Relaxed point defects in Pd2Si (P-62m)

Each is one defect in a periodic cell, named by the atoms that it adds and removes. Nearby atoms may have rearranged, and its site needn't be the most stable one. Unless it was free, the lattice is the bulk crystal's, which may come from another functional.

One interstitial Cl atom (ClPd54Si27), relaxed in r2SCAN with the lattice free:
82
Lattice="0 0.0001 -10.6795 0 -11.2357 -0.0001 -9.7304 5.6179 0" pbc="T T T"
Pd -1.317 -9.07 -10.672
Pd -4.445 -7.89 -10.672
Si -3.157 -5.665 -10.677
Si -0.034 -0.062 -10.677
Pd -3.903 0.048 -10.672
Si -6.474 0.05 -10.677
Pd -0.608 -6.204 -10.625
Pd -1.776 -2 -10.625
Pd -7.282 2.527 -10.625
Si -6.465 -3.765 -9.019
Pd -4.923 -5.604 -8.947
Pd -8.829 -4.181 -8.947
Pd -5.644 -1.509 -8.947
Si -3.222 1.853 -8.899
Si -6.427 -7.455 -8.799
Pd -2.441 -7.143 -8.826
Pd -2.291 -4.176 -8.82
Si -9.68 -1.953 -8.799
Si -3.289 -1.886 -8.799
Pd -8.197 0.056 -8.82
Pd -1.673 0.057 -8.826
Pd -5.552 1.41 -8.826
Pd -8.909 4.061 -8.82
Si -9.709 1.853 -8.081
Pd -1.149 -8.973 -7.11
Pd -4.613 -7.792 -7.11
Pd -0.692 -5.835 -7.073
Si -9.685 -5.592 -7.112
Pd -7.138 -5.588 -7.127
Si -3.274 -5.64 -7.112
Pd -4.55 -3.436 -7.127
Pd -7.708 -2.271 -7.127
Pd -1.415 -2.112 -7.073
Si -6.438 -0.063 -7.112
Pd -3.903 -0.147 -7.11
Pd -7.559 2.271 -7.073
Si -9.709 1.853 -5.471
Si -6.432 -7.472 -5.339
Pd -2.448 -7.159 -5.348
Pd -4.928 -5.607 -5.341
Pd -8.829 -4.175 -5.341
Pd -2.35 -4.162 -5.341
Si -6.465 -3.765 -5.329
Si -9.692 -1.94 -5.339
Si -3.272 -1.882 -5.339
Pd -5.639 -1.512 -5.341
Pd -8.179 -0.002 -5.341
Pd -1.684 0.071 -5.348
Pd -5.534 1.412 -5.348
Si -3.222 1.853 -5.339
Pd -8.867 4.106 -5.341
Pd -1.174 -8.983 -3.564
Pd -4.592 -7.809 -3.564
Pd -0.698 -5.865 -3.61
Si -3.278 -5.659 -3.57
Si -9.7 -5.578 -3.57
Pd -7.134 -5.561 -3.563
Pd -4.575 -3.446 -3.563
Pd -7.687 -2.287 -3.563
Pd -1.438 -2.091 -3.61
Si -6.419 -0.057 -3.57
Pd -3.9 -0.12 -3.564
Pd -7.53 2.28 -3.61
Si -9.709 1.853 -2.804
Si -6.437 -7.484 -1.851
Pd -2.349 -4.185 -1.894
Si -9.7 -1.929 -1.851
Si -3.259 -1.881 -1.851
Pd -8.16 0.011 -1.894
Pd -8.888 4.116 -1.893
Pd -2.429 -7.134 -1.822
Pd -1.671 0.042 -1.822
Pd -5.566 1.415 -1.822
Si -3.222 1.853 -1.769
Pd -4.935 -5.623 -1.733
Pd -8.839 -4.161 -1.733
Si -6.465 -3.765 -1.672
Pd -5.622 -1.511 -1.733
Cl -9.709 1.853 -0.372
Pd -7.202 -5.72 -0.002
Pd -4.404 -3.425 -0.002
Pd -7.79 -2.149 -0.002
